Relaxed point defects in La2MgPtO6 (P21/c)

Each is one defect in a periodic cell, named by the atoms that it adds and removes. Nearby atoms may have rearranged, and its site needn't be the most stable one. Unless it was free, the lattice is the bulk crystal's, which may come from another functional.

La in place of one O atom (La17Mg8O47Pt8, charge -2, atomic moments summing to 1 μB), loosely relaxed in r2SCAN:
80
Lattice="-11.1775 0 0.0022 -5.5886 5.6421 -7.9158 -5.5886 -5.6421 -7.9158" pbc="T T T"
Mg -11.309 0.037 -15.602
La -19.579 -0.294 -13.852
La -14.228 -0.375 -13.824
O -17.084 0.031 -13.785
O -11.907 0.076 -13.771
O -15.7 -1.784 -12.331
O -10.205 -1.692 -12.276
O -9.562 1.145 -12.216
O -14.891 1.24 -12.192
Pt -11.246 -0.027 -11.892
Pt -16.702 -0.122 -11.8
Mg -19.46 2.837 -11.799
O -18.671 -1.279 -11.643
O -12.917 -1.216 -11.578
O -12.238 1.691 -11.502
O -17.849 1.539 -11.357
O -15.079 -3.619 -10.335
La -17.27 -2.683 -10.253
La -11.268 -2.633 -10
O -10.627 -0.125 -9.994
La -8.345 0.22 -9.981
La -13.882 0.471 -10.041
O -8.861 -3.019 -9.937
O -8.796 2.701 -9.917
O -14.424 2.897 -9.926
La -11.122 3.086 -9.898
O -16.126 -0.478 -9.791
La -16.856 2.999 -9.801
O -12.555 -4.296 -8.955
O -12.776 -1.116 -8.721
La -14.618 -2.447 -8.565
O -6.835 -4.094 -8.428
O -7.253 -1.244 -8.385
O -12.405 1.727 -8.407
O -6.818 1.557 -8.27
O -12.824 4.445 -8.235
O -7.178 4.405 -8.227
Mg -11.244 -0.05 -8.093
Pt -8.41 -2.855 -7.974
Pt -8.399 2.789 -7.973
Pt -14.021 2.856 -7.97
Mg -5.629 -0.052 -7.884
O -9.608 1.211 -7.765
O -15.208 1.245 -7.685
O -10.007 3.98 -7.693
O -15.638 4.077 -7.712
O -9.56 -4.475 -7.591
O -9.977 -1.64 -7.594
O -15.422 -4.389 -7.329
Pt -12.828 -3.618 -7.097
O -15.724 -1.409 -6.996
O -11.765 0.193 -6.26
La -8.497 -0.17 -6.114
La -11.241 2.453 -6.107
O -7.982 -2.628 -6.001
La -5.65 2.578 -6.005
O -8.013 2.838 -6.01
O -13.636 2.859 -6.002
La -13.951 -0.139 -5.858
O -6.218 0.247 -5.918
La -5.559 -3.052 -5.783
La -10.756 -2.988 -5.639
O -13.134 -2.368 -5.571
O -9.734 1.105 -4.711
O -4.143 1.255 -4.404
O -4.362 -1.589 -4.185
O -9.816 -1.491 -4.061
Mg -8.566 2.619 -4.082
Mg -3.001 2.768 -4.061
Mg -8.247 -2.768 -3.989
Pt -5.625 0.013 -3.998
Pt -11.178 -0.032 -3.834
O -12.619 1.42 -3.811
O -6.837 1.618 -3.742
O -7.091 -1.267 -3.619
O -12.642 -1.274 -3.213
O -5.087 -0.16 -2.051
La -8.474 -0.058 -2.143
La -2.803 0.138 -1.948
Mg -5.636 0.035 -0.071

La in place of one Mg atom (La17Mg7O48Pt8, charge +1), loosely relaxed in r2SCAN:
80
Lattice="-11.1775 0 0.0022 -5.5886 5.6421 -7.9158 -5.5886 -5.6421 -7.9158" pbc="T T T"
La -11.175 0.001 -15.829
La -14.168 -0.255 -13.815
O -17.154 0.087 -13.845
La -19.51 -0.264 -13.74
O -11.812 0.203 -13.664
O -15.606 -1.624 -12.194
O -10.034 -1.604 -12.24
O -15.181 1.21 -12.189
O -9.606 1.207 -12.247
Pt -16.767 0.004 -11.87
Pt -11.204 0.024 -11.807
O -17.962 1.594 -11.575
O -18.379 -1.179 -11.542
O -12.8 -1.185 -11.469
O -12.355 1.641 -11.446
La -16.786 -2.502 -9.958
La -16.794 2.917 -9.991
O -14.418 -2.955 -9.869
O -8.883 -2.881 -9.913
La -11.236 -2.532 -9.887
O -10.676 -0.116 -9.869
O -16.33 -0.035 -9.9
La -8.36 0.218 -9.882
La -13.909 0.262 -9.88
O -8.869 2.644 -9.895
O -14.424 2.713 -9.854
La -11.221 3.038 -9.858
O -6.857 -3.846 -8.392
O -7.403 4.377 -8.371
O -7.248 -1.154 -8.271
O -12.813 -1.132 -8.293
O -12.3 1.637 -8.278
O -6.767 1.655 -8.263
O -12.305 -3.958 -8.248
O -12.818 4.443 -8.223
Pt -13.914 -2.773 -7.902
Pt -8.432 -2.767 -7.949
Mg -11.177 -0.001 -7.914
Mg -5.588 -0.002 -7.915
Pt -13.922 2.768 -7.88
Pt -8.434 2.77 -7.927
O -9.529 -4.448 -7.604
O -15.586 -1.662 -7.568
O -10.055 -1.639 -7.551
O -15.107 1.154 -7.554
O -10.041 3.961 -7.581
O -14.937 -4.388 -7.472
O -9.545 1.137 -7.531
O -15.496 3.846 -7.432
La -11.131 -3.039 -5.973
O -7.932 -2.713 -5.973
La -8.448 -0.26 -5.951
O -11.677 0.117 -5.959
O -7.929 2.955 -5.961
O -13.481 -2.649 -5.934
La -13.993 -0.225 -5.946
O -6.023 0.029 -5.927
La -11.111 2.532 -5.941
La -5.564 2.5 -5.87
O -13.469 2.879 -5.915
La -5.561 -2.913 -5.835
O -9.997 -1.639 -4.384
O -9.551 1.186 -4.356
O -4.39 -1.597 -4.252
O -3.973 1.178 -4.288
Mg -13.97 -2.822 -3.956
Mg -8.383 -2.821 -3.955
Pt -11.147 -0.023 -4.02
Pt -5.584 -0.006 -3.958
Mg -13.97 2.82 -3.954
Mg -8.38 2.821 -3.957
O -12.745 -1.209 -3.584
O -7.17 -1.212 -3.641
O -12.317 1.603 -3.587
O -6.745 1.622 -3.634
O -10.54 -0.201 -2.162
La -2.841 0.265 -2.094
O -5.194 -0.089 -1.984
La -8.18 0.251 -2.01
Mg -5.586 0 0.001

La in place of one Pt atom (La17Mg8O48Pt7, charge -1), loosely relaxed in r2SCAN:
80
Lattice="-11.1775 0 0.0022 -5.5886 5.6421 -7.9158 -5.5886 -5.6421 -7.9158" pbc="T T T"
O -11.88 0.293 -14.043
La -19.547 -0.276 -13.897
La -14.107 -0.243 -13.881
O -17.164 0.088 -13.849
O -9.903 -1.81 -12.463
O -9.35 1.246 -12.413
O -15.696 -1.683 -12.21
O -15.149 1.173 -12.204
Pt -16.772 -0.002 -11.873
La -11.178 0.002 -11.869
Mg -14.007 -2.833 -11.837
O -18.394 -1.175 -11.541
O -17.85 1.678 -11.534
O -13.025 -1.232 -11.362
O -12.458 1.809 -11.285
La -16.828 -2.592 -9.952
O -14.505 -3.062 -9.85
O -8.852 -2.926 -9.894
O -16.376 -0.092 -9.897
La -8.248 0.236 -9.855
La -13.992 0.278 -9.856
O -8.848 2.678 -9.893
La -16.864 3.094 -9.869
La -11.237 3.131 -9.871
La -11.228 -2.667 -9.805
O -14.545 2.823 -9.846
O -10.475 -0.307 -9.701
O -6.803 -3.973 -8.428
O -12.799 -1.205 -8.29
O -12.357 1.621 -8.267
O -12.807 4.443 -8.256
O -7.244 4.43 -8.348
O -12.389 -4.035 -8.222
O -7.196 -1.218 -8.226
O -6.772 1.631 -8.231
Mg -11.182 -5.629 -7.916
Mg -5.646 -5.606 -7.943
Pt -13.972 -2.822 -7.915
Pt -8.384 -2.823 -7.914
Mg -11.125 -0.042 -7.889
Mg -5.587 -0.015 -7.914
Pt -13.974 2.82 -7.917
Pt -8.386 2.816 -7.917
O -9.571 -4.429 -7.602
O -15.556 -1.607 -7.608
O -15.14 1.196 -7.575
O -15.592 4.017 -7.563
O -9.999 4.008 -7.605
O -15.148 -4.439 -7.548
O -9.528 1.207 -7.487
O -9.965 -1.674 -7.397
La -5.535 -2.985 -6.023
O -13.438 -2.575 -5.982
La -11.085 2.544 -5.962
La -5.538 2.509 -5.966
O -13.406 2.816 -5.985
La -11.121 -3.057 -5.878
O -7.916 -2.719 -5.935
La -8.428 -0.261 -5.899
La -13.959 -0.208 -5.946
O -6.022 0.036 -5.932
O -11.597 0.084 -5.926
O -7.927 2.958 -5.943
O -4.467 -1.657 -4.284
O -10.018 -1.618 -4.273
O -3.914 1.078 -4.286
O -9.559 1.163 -4.287
Mg -13.944 -2.809 -3.995
Pt -11.181 0 -3.956
Pt -5.592 0.001 -3.958
Mg -13.953 2.778 -4.008
Mg -8.407 -2.78 -3.906
O -12.799 -1.167 -3.625
O -7.272 -1.076 -3.629
O -12.343 1.615 -3.641
O -6.716 1.661 -3.63
O -10.763 -0.087 -1.988
O -5.159 -0.034 -1.984
La -8.402 0.21 -1.961
La -2.751 0.263 -2.02

Mg in place of one O atom (La16Mg9O47Pt8, charge +2), loosely relaxed in r2SCAN:
80
Lattice="-11.1775 0 0.0022 -5.5886 5.6421 -7.9158 -5.5886 -5.6421 -7.9158" pbc="T T T"
Mg -11.685 -1.155 -14.179
La -19.579 -0.194 -13.815
La -14.361 -0.105 -13.754
O -17.169 0.147 -13.835
O -10.236 -1.653 -12.464
O -9.615 1.202 -12.277
O -15.66 -1.617 -12.229
Pt -11.299 0.07 -12.055
O -15.275 1.288 -12.123
Mg -13.927 -2.786 -11.915
Mg -8.389 -2.823 -11.861
Pt -16.827 0.025 -11.844
Mg -8.377 2.797 -11.835
O -18.449 -1.156 -11.536
O -12.897 -1.068 -11.541
O -17.985 1.613 -11.474
O -12.366 1.694 -11.541
La -16.802 -2.518 -9.957
O -14.412 -2.922 -9.907
O -8.901 -2.899 -9.918
La -11.268 -2.445 -9.923
O -16.333 -0.057 -9.9
La -13.914 0.274 -9.86
La -16.794 2.994 -9.891
La -11.182 2.96 -9.869
O -10.713 -0.041 -9.8
La -8.418 0.26 -9.842
O -14.449 2.739 -9.846
O -8.778 2.775 -9.79
O -12.342 -3.981 -8.304
O -6.743 -3.95 -8.308
O -7.241 -1.183 -8.289
O -12.805 -1.209 -8.239
O -12.421 1.7 -8.207
O -12.879 4.469 -8.177
O -6.677 1.693 -8.126
Mg -16.773 -0.078 -7.959
O -7.156 4.666 -8.012
Pt -13.974 -2.839 -7.932
Pt -8.389 -2.812 -7.948
Mg -11.156 0.035 -7.9
Pt -14.043 2.847 -7.863
Pt -8.277 2.92 -7.815
O -9.584 -4.408 -7.606
O -15.575 -1.668 -7.588
O -15.079 1.099 -7.559
O -15.146 -4.459 -7.546
O -9.965 -1.615 -7.547
O -9.471 1.3 -7.528
O -15.754 4.044 -7.469
O -9.949 4.046 -7.477
La -11.153 -2.996 -5.975
O -7.945 -2.812 -5.971
La -8.461 -0.289 -5.954
O -11.615 0.122 -5.967
La -5.543 -2.954 -5.904
O -13.524 -2.76 -5.947
La -13.91 -0.357 -5.936
O -6.001 -0.214 -5.901
La -5.306 2.046 -5.853
La -11.189 2.594 -5.939
O -13.59 2.902 -5.906
O -7.61 3.173 -5.904
O -9.974 -1.584 -4.405
O -9.529 1.23 -4.405
O -4.407 -1.705 -4.213
O -3.869 1.021 -4.216
Pt -11.133 0.019 -4.014
Mg -8.396 -2.793 -3.939
Pt -5.557 -0.108 -3.902
O -12.73 -1.184 -3.6
O -7.189 -1.211 -3.592
O -12.309 1.634 -3.6
O -6.695 1.579 -3.639
O -10.583 -0.176 -2.123
O -5.142 -0.193 -1.952
La -2.777 0.24 -1.968
La -8.213 0.264 -2.018
Mg -11.066 0.214 -0.373
Mg -5.621 0.01 -0.013

Mg in place of one O atom (La16Mg9O47Pt8, charge -2), loosely relaxed in r2SCAN:
80
Lattice="-11.1775 0 0.0022 -5.5886 5.6421 -7.9158 -5.5886 -5.6421 -7.9158" pbc="T T T"
La -14.003 -0.244 -13.791
O -17.141 0.007 -13.801
O -11.587 0.149 -13.838
La -19.529 -0.209 -13.713
O -15.134 1.148 -12.196
O -9.577 1.192 -12.17
O -15.572 -1.586 -12.06
O -10 -1.63 -12.09
Pt -11.167 0.004 -11.856
Mg -13.987 2.8 -11.852
Pt -16.766 0.04 -11.831
O -17.951 1.649 -11.568
O -12.349 1.612 -11.597
O -12.779 -1.211 -11.52
O -18.452 -1.068 -11.519
La -11.15 2.983 -9.981
La -16.738 3.112 -9.982
O -14.68 -3.252 -9.872
O -8.816 -2.923 -9.878
O -10.657 0.034 -9.906
La -13.941 0.261 -9.908
O -8.78 2.785 -9.867
O -16.392 0.123 -9.836
La -8.332 0.398 -9.842
O -14.413 2.669 -9.833
La -11.225 -2.412 -9.716
La -17.081 -2.197 -9.712
O -17.15 -4.184 -8.57
O -12.817 -1.04 -8.505
O -12.409 1.757 -8.538
O -6.731 1.733 -8.257
O -7.164 4.486 -8.268
O -12.336 -4.064 -8.2
O -7.323 -1.065 -8.171
O -12.687 4.388 -8.143
Mg -11.325 0.181 -7.952
Pt -14.137 -3.088 -7.881
Pt -8.367 -2.853 -7.903
Pt -8.338 2.873 -7.881
Mg -11.08 5.587 -7.869
Mg -5.602 0.141 -7.824
Pt -13.945 2.842 -7.834
Mg -16.652 5.399 -7.795
O -9.474 -4.52 -7.594
O -15.69 -1.713 -7.611
O -9.537 1.272 -7.576
O -15.141 1.238 -7.467
O -9.921 4.031 -7.485
O -10.374 -1.381 -7.279
O -15.456 3.999 -7.103
O -12.068 0.649 -6.236
La -11.115 -3.093 -5.997
La -5.689 -3.02 -6.003
O -13.531 -2.867 -5.961
La -14.006 -0.361 -6.025
La -8.602 -0.331 -5.979
O -7.993 -2.772 -5.913
O -6.101 0.091 -5.899
La -11.12 2.649 -5.865
O -7.934 2.957 -5.893
O -13.445 3.061 -5.866
La -5.536 2.561 -5.764
O -4.5 -1.702 -4.369
O -10.096 -1.784 -4.313
O -9.599 1.054 -4.254
O -3.913 1.134 -4.312
Pt -11.304 -0.158 -4.144
Mg -13.997 -2.819 -4.005
Pt -5.547 -0.027 -3.972
Mg -8.412 2.754 -3.869
Mg -2.772 2.796 -3.922
O -7.129 -1.271 -3.686
O -12.962 -1.18 -3.682
O -12.222 1.644 -3.46
O -6.636 1.67 -3.544
Mg -10.529 1.049 -2.284
O -5.107 -0.191 -1.987
La -2.709 0.297 -1.952
La -7.88 0.125 -1.941
O -9.972 -0.547 -1.483

Mg in place of one O atom (La16Mg9O47Pt8, charge +3, atomic moments summing to 0.9 μB), loosely relaxed in r2SCAN:
80
Lattice="-11.1775 0 0.0022 -5.5886 5.6421 -7.9158 -5.5886 -5.6421 -7.9158" pbc="T T T"
Mg -11.692 -1.156 -14.194
La -19.537 -0.18 -13.856
La -14.386 -0.1 -13.787
O -17.146 0.148 -13.84
O -10.281 -1.577 -12.49
O -9.691 1.198 -12.311
O -15.644 -1.605 -12.222
O -15.272 1.278 -12.118
Pt -11.306 0.094 -12.038
Mg -19.545 -2.828 -11.853
Mg -13.917 -2.783 -11.919
Pt -16.828 0.024 -11.847
Mg -8.383 2.795 -11.831
O -18.452 -1.15 -11.544
O -12.849 -1.055 -11.545
O -18.005 1.597 -11.484
O -12.375 1.653 -11.534
La -16.79 -2.523 -9.963
O -14.387 -2.899 -9.913
O -8.887 -2.894 -9.92
La -11.249 -2.463 -9.879
O -16.354 -0.055 -9.901
La -16.797 2.989 -9.899
O -10.689 -0.056 -9.788
La -13.944 0.249 -9.828
La -8.399 0.249 -9.811
O -14.443 2.71 -9.842
O -8.781 2.766 -9.788
La -11.176 2.972 -9.825
O -12.348 -3.986 -8.288
O -6.729 -3.944 -8.293
O -7.229 -1.193 -8.265
O -12.798 -1.21 -8.225
O -12.426 1.7 -8.194
O -12.894 4.478 -8.162
O -6.679 1.695 -8.118
Mg -16.776 -0.068 -7.96
O -7.165 4.675 -8.012
Pt -13.971 -2.837 -7.934
Pt -8.385 -2.815 -7.946
Mg -11.149 0.039 -7.896
Pt -14.05 2.848 -7.86
Pt -8.279 2.922 -7.813
O -15.144 -4.458 -7.563
O -9.593 -4.403 -7.63
O -15.563 -1.65 -7.62
O -15.078 1.097 -7.561
O -9.964 -1.622 -7.548
O -9.47 1.304 -7.518
O -15.759 4.045 -7.472
O -9.963 4.038 -7.491
La -11.159 -2.988 -5.966
La -5.558 -2.905 -5.977
O -7.951 -2.822 -5.968
O -11.609 0.122 -5.965
O -13.541 -2.776 -5.944
La -13.898 -0.358 -5.927
La -8.467 -0.288 -5.947
O -5.994 -0.223 -5.902
La -5.306 2.043 -5.853
La -11.189 2.589 -5.925
O -13.616 2.93 -5.9
O -7.607 3.186 -5.902
O -9.973 -1.59 -4.397
O -9.523 1.229 -4.391
O -4.423 -1.732 -4.215
O -3.875 1.024 -4.216
Pt -11.129 0.014 -4.013
Mg -8.402 -2.801 -3.935
Pt -5.555 -0.122 -3.901
O -12.731 -1.189 -3.608
O -7.175 -1.237 -3.583
O -12.3 1.634 -3.608
O -6.672 1.586 -3.644
O -10.578 -0.184 -2.126
O -5.145 -0.199 -1.953
La -2.774 0.239 -1.972
La -8.215 0.272 -2.03
Mg -11.064 0.208 -0.382
Mg -5.622 0.013 -0.022

Mg in place of one O atom (La16Mg9O47Pt8, charge -1, atomic moments summing to 0.9 μB), loosely relaxed in r2SCAN:
80
Lattice="-11.1775 0 0.0022 -5.5886 5.6421 -7.9158 -5.5886 -5.6421 -7.9158" pbc="T T T"
La -14.027 -0.266 -13.784
O -17.139 0.068 -13.808
O -11.625 0.172 -13.828
La -19.529 -0.239 -13.727
O -15.122 1.161 -12.201
O -9.579 1.201 -12.203
O -15.599 -1.593 -12.084
O -10 -1.629 -12.099
Pt -11.168 0.012 -11.866
Mg -13.983 2.805 -11.861
Mg -14.029 -2.886 -11.777
Mg -8.356 -2.845 -11.834
Pt -16.757 0.064 -11.844
O -12.339 1.627 -11.575
O -17.93 1.677 -11.575
O -12.79 -1.204 -11.526
O -18.444 -1.054 -11.534
La -16.725 3.122 -9.962
O -14.756 -3.248 -9.857
O -8.787 -2.92 -9.874
O -10.639 0.035 -9.932
La -13.897 0.279 -9.885
La -8.331 0.4 -9.852
O -8.786 2.794 -9.867
La -11.163 3.001 -9.947
La -11.224 -2.454 -9.767
La -17.044 -2.121 -9.757
O -16.362 0.144 -9.848
O -14.394 2.716 -9.829
O -6.25 -4.164 -8.549
O -12.752 -1.091 -8.518
O -12.39 1.742 -8.484
O -6.722 1.738 -8.252
O -7.199 4.478 -8.252
O -12.377 -4.065 -8.207
O -7.298 -1.054 -8.184
O -12.713 4.402 -8.116
Mg -11.241 0.114 -8.012
Pt -14.174 -3.084 -7.874
Pt -8.347 -2.825 -7.905
Pt -8.346 2.858 -7.879
Mg -11.097 5.601 -7.867
Mg -5.585 0.143 -7.826
Pt -13.946 2.838 -7.825
Mg -5.544 5.415 -7.748
O -9.469 -4.492 -7.594
O -15.704 -1.707 -7.613
O -9.517 1.229 -7.583
O -10.164 -1.544 -7.494
O -15.122 1.219 -7.476
O -9.948 4.013 -7.501
O -15.468 3.988 -7.089
O -11.919 0.456 -6.27
La -11.159 -3.083 -5.999
O -13.544 -2.819 -5.967
La -13.969 -0.319 -6.013
La -5.637 -2.985 -5.937
O -7.954 -2.727 -5.924
La -8.523 -0.285 -5.94
O -6.085 0.081 -5.896
La -11.11 2.568 -5.894
O -7.955 2.923 -5.892
O -13.428 2.981 -5.862
La -5.55 2.563 -5.763
O -10.086 -1.777 -4.343
O -4.48 -1.672 -4.32
O -9.591 1.056 -4.258
O -3.922 1.146 -4.29
Pt -11.281 -0.154 -4.101
Mg -13.99 -2.812 -3.997
Pt -5.556 -0.014 -3.959
O -7.137 -1.256 -3.685
O -12.945 -1.179 -3.673
O -6.679 1.664 -3.555
O -12.215 1.644 -3.482
Mg -10.633 1.048 -2.218
O -5.145 -0.159 -1.972
La -2.741 0.256 -1.974
La -7.941 0.115 -1.928
O -10.031 -0.493 -1.392

Mg in place of one La atom (La15Mg9O48Pt8, charge -1), loosely relaxed in r2SCAN:
80
Lattice="-11.1775 0 0.0022 -5.5886 5.6421 -7.9158 -5.5886 -5.6421 -7.9158" pbc="T T T"
La -19.627 -0.242 -13.865
O -11.616 0.077 -13.853
La -14.011 -0.23 -13.829
O -17.28 0.123 -13.837
O -15.613 -1.627 -12.28
O -15.207 1.219 -12.337
O -10.089 -1.656 -12.156
O -9.519 1.138 -12.232
Mg -13.977 -2.762 -11.864
Mg -8.397 -2.82 -11.852
Pt -16.74 -0.002 -11.868
Pt -11.2 0.037 -11.865
Mg -19.549 2.821 -11.864
Mg -13.951 2.734 -11.844
O -12.2 1.757 -11.693
O -18.347 -1.2 -11.458
O -17.911 1.617 -11.476
O -12.93 -0.98 -11.41
O -14.447 -2.959 -9.898
O -8.899 -2.949 -9.891
La -16.807 -2.568 -9.9
La -11.286 -2.465 -9.903
O -16.099 -0.14 -9.933
O -10.712 0.003 -9.902
Mg -14.037 0.097 -9.893
La -8.341 0.259 -9.897
O -14.315 2.33 -9.864
O -8.875 2.725 -9.873
La -16.692 2.994 -9.885
La -11.276 2.999 -9.881
O -12.974 -1.048 -8.389
O -12.342 -3.954 -8.288
O -6.781 -4.001 -8.283
O -7.22 -1.192 -8.301
O -6.759 1.632 -8.308
O -12.825 4.427 -8.306
O -7.227 4.451 -8.282
O -12.247 1.736 -8.084
Mg -16.72 0 -7.953
Pt -13.981 -2.783 -7.943
Pt -8.403 -2.82 -7.941
Mg -11.234 0.023 -7.935
Pt -13.957 2.771 -7.909
Pt -8.371 2.822 -7.911
O -15.1 -4.455 -7.576
O -9.547 -4.45 -7.563
O -15.62 -1.666 -7.57
O -10.041 -1.646 -7.602
O -15.612 3.94 -7.635
O -15.163 1.216 -7.452
O -9.522 1.182 -7.545
O -9.969 4.014 -7.525
O -13.504 -2.686 -5.965
O -7.942 -2.705 -5.969
La -14.021 -0.246 -5.956
La -11.114 -3.058 -5.931
La -5.554 -3.061 -5.939
La -8.437 -0.256 -5.922
O -11.632 0.051 -5.913
O -6.066 0.101 -5.933
La -11.136 2.557 -5.937
La -5.518 2.564 -5.94
O -7.885 2.937 -5.935
O -13.545 3.002 -5.924
O -9.998 -1.653 -4.25
O -4.419 -1.615 -4.333
O -9.551 1.173 -4.304
O -3.965 1.153 -4.308
Pt -5.594 -0.007 -3.959
Pt -11.164 -0.022 -3.938
O -12.766 -1.205 -3.577
O -7.236 -1.172 -3.611
O -12.336 1.609 -3.607
O -6.736 1.658 -3.596
O -5.139 -0.165 -1.992
O -10.67 -0.141 -1.984
La -2.766 0.209 -1.994
La -8.298 0.286 -1.995
Mg -11.177 -0.015 -0.017
Mg -5.592 -0.003 -0.005

Mg in place of one Pt atom (La16Mg9O48Pt7, charge -2), relaxed in r2SCAN:
80
Lattice="-11.1775 0 0.0022 -5.5886 5.6421 -7.9158 -5.5886 -5.6421 -7.9158" pbc="T T T"
O -11.63 0.115 -13.886
La -19.69 -0.252 -13.77
La -13.921 -0.241 -13.821
O -17.275 0.096 -13.838
O -15.652 -1.657 -12.207
O -9.991 -1.674 -12.223
O -15.148 1.168 -12.243
O -9.532 1.194 -12.216
Mg -13.982 -2.799 -11.85
Pt -16.767 -0.001 -11.873
Mg -11.179 0 -11.875
Mg -19.554 2.799 -11.896
O -18.388 -1.168 -11.503
O -12.824 -1.196 -11.527
O -17.883 1.657 -11.538
O -12.365 1.675 -11.526
La -13.847 0.255 -9.979
La -11.243 3.006 -9.956
O -14.476 -2.981 -9.868
O -8.866 -2.923 -9.88
La -16.833 -2.555 -9.89
La -11.241 -2.496 -9.944
O -16.259 -0.096 -9.908
O -10.73 -0.118 -9.862
La -8.438 0.237 -9.923
O -14.464 2.746 -9.879
O -8.851 2.714 -9.884
La -16.828 3.048 -9.882
O -12.34 -3.98 -8.287
O -6.792 -4.008 -8.333
O -12.832 -1.186 -8.285
O -7.239 -1.183 -8.29
O -12.368 1.638 -8.282
O -6.792 1.626 -8.297
O -12.793 4.424 -8.301
O -7.218 4.431 -8.309
Mg -5.601 -5.638 -7.915
Pt -13.973 -2.823 -7.914
Pt -8.385 -2.82 -7.917
Mg -16.767 0.013 -7.919
Mg -11.169 -0.005 -7.917
Pt -13.974 2.821 -7.916
Pt -8.385 2.82 -7.915
Mg -11.179 5.629 -7.911
O -15.116 -4.456 -7.546
O -9.529 -4.46 -7.543
O -15.606 -1.661 -7.543
O -9.977 -1.634 -7.499
O -15.153 1.217 -7.528
O -9.553 1.212 -7.524
O -15.581 4.002 -7.548
O -9.978 4.016 -7.538
O -13.467 -2.659 -5.961
O -7.904 -2.718 -5.953
La -14.031 -0.24 -5.952
O -13.483 2.895 -5.951
La -11.112 -3.088 -5.942
La -5.526 -3.15 -5.886
La -8.417 -0.233 -5.928
O -11.654 0.123 -5.926
O -6.049 0.149 -5.926
La -11.117 2.595 -5.947
La -5.529 2.636 -5.876
O -7.919 2.928 -5.948
O -10.019 -1.626 -4.325
O -4.442 -1.635 -4.312
O -3.933 1.119 -4.279
O -9.563 1.179 -4.317
Mg -8.373 -2.81 -3.952
Pt -11.179 0.001 -3.957
Pt -5.59 0.001 -3.958
Mg -2.807 2.809 -3.964
O -12.794 -1.18 -3.596
O -7.248 -1.118 -3.64
O -12.339 1.627 -3.589
O -6.74 1.635 -3.605
O -10.703 -0.123 -1.988
O -5.133 -0.15 -1.991
La -8.326 0.241 -1.96
La -2.764 0.236 -1.992

Pt in place of one O atom (La16Mg8O47Pt9, charge +2), loosely relaxed in r2SCAN:
80
Lattice="-11.1775 0 0.0022 -5.5886 5.6421 -7.9158 -5.5886 -5.6421 -7.9158" pbc="T T T"
Mg -11.624 -0.1 -15.625
La -14.208 -0.274 -13.781
O -17.121 0.065 -13.822
O -11.838 0.191 -13.754
La -19.498 -0.117 -13.645
O -10.024 -1.569 -12.233
O -9.716 1.272 -12.245
O -15.614 -1.669 -12.1
O -15.216 1.201 -12.148
Mg -8.396 -2.797 -11.893
Mg -13.97 2.718 -11.93
Pt -16.775 -0.022 -11.829
Pt -11.261 -0.003 -11.834
O -18.397 -1.18 -11.506
O -17.998 1.548 -11.549
O -12.83 -1.25 -11.38
O -12.443 1.544 -11.395
O -8.826 -2.92 -9.919
La -11.2 -2.577 -9.871
La -16.926 -2.533 -9.88
O -16.326 -0.07 -9.862
O -10.747 -0.065 -9.885
La -8.383 0.207 -9.869
O -8.824 2.663 -9.897
La -16.862 2.946 -9.922
O -14.423 2.892 -9.906
La -13.925 0.315 -9.822
La -11.159 2.959 -9.849
O -14.581 -3.293 -9.653
O -12.717 4.475 -8.466
Pt -15.118 -4.854 -8.438
O -7.256 4.305 -8.354
O -6.823 -4.044 -8.309
O -7.23 -1.213 -8.253
O -6.847 1.582 -8.266
O -12.865 -1.008 -8.17
O -12.489 1.716 -8.199
O -12.146 -3.819 -8.103
Pt -8.403 -2.852 -7.948
Mg -16.746 0.023 -7.902
Mg -11.206 0.021 -7.897
Pt -8.429 2.787 -7.915
Pt -13.982 3.031 -7.924
Pt -13.87 -2.805 -7.802
O -9.507 -4.497 -7.611
O -9.979 -1.608 -7.617
O -9.642 1.218 -7.581
O -10.02 3.985 -7.555
O -15.576 -1.674 -7.521
O -15.227 1.424 -7.527
O -15.416 4.558 -7.462
La -8.438 -0.207 -6.106
La -11.055 -3.022 -5.954
O -8.021 -2.749 -5.982
La -13.975 -0.191 -5.988
O -6.022 0.123 -5.966
O -13.499 3.1 -5.956
La -5.643 -2.907 -5.853
O -13.38 -2.662 -5.873
O -11.586 0.126 -5.888
La -11.149 2.596 -5.905
La -5.535 2.612 -5.898
O -7.939 2.941 -5.948
O -4.245 -1.514 -4.403
O -3.994 1.273 -4.35
O -9.812 -1.499 -4.31
O -9.515 1.171 -4.345
Mg -13.95 -2.795 -3.959
Pt -5.492 -0.009 -4.035
O -6.854 -1.509 -3.882
Pt -11.118 0.004 -3.935
Mg -8.381 2.776 -3.947
O -6.721 1.592 -3.658
O -12.682 -1.227 -3.567
O -12.349 1.597 -3.615
La -8.161 -0.175 -2.566
O -5.097 -0.155 -2.057
La -2.751 0.215 -2.058
O -10.729 -0.299 -1.951
Mg -5.598 0.03 -0.06
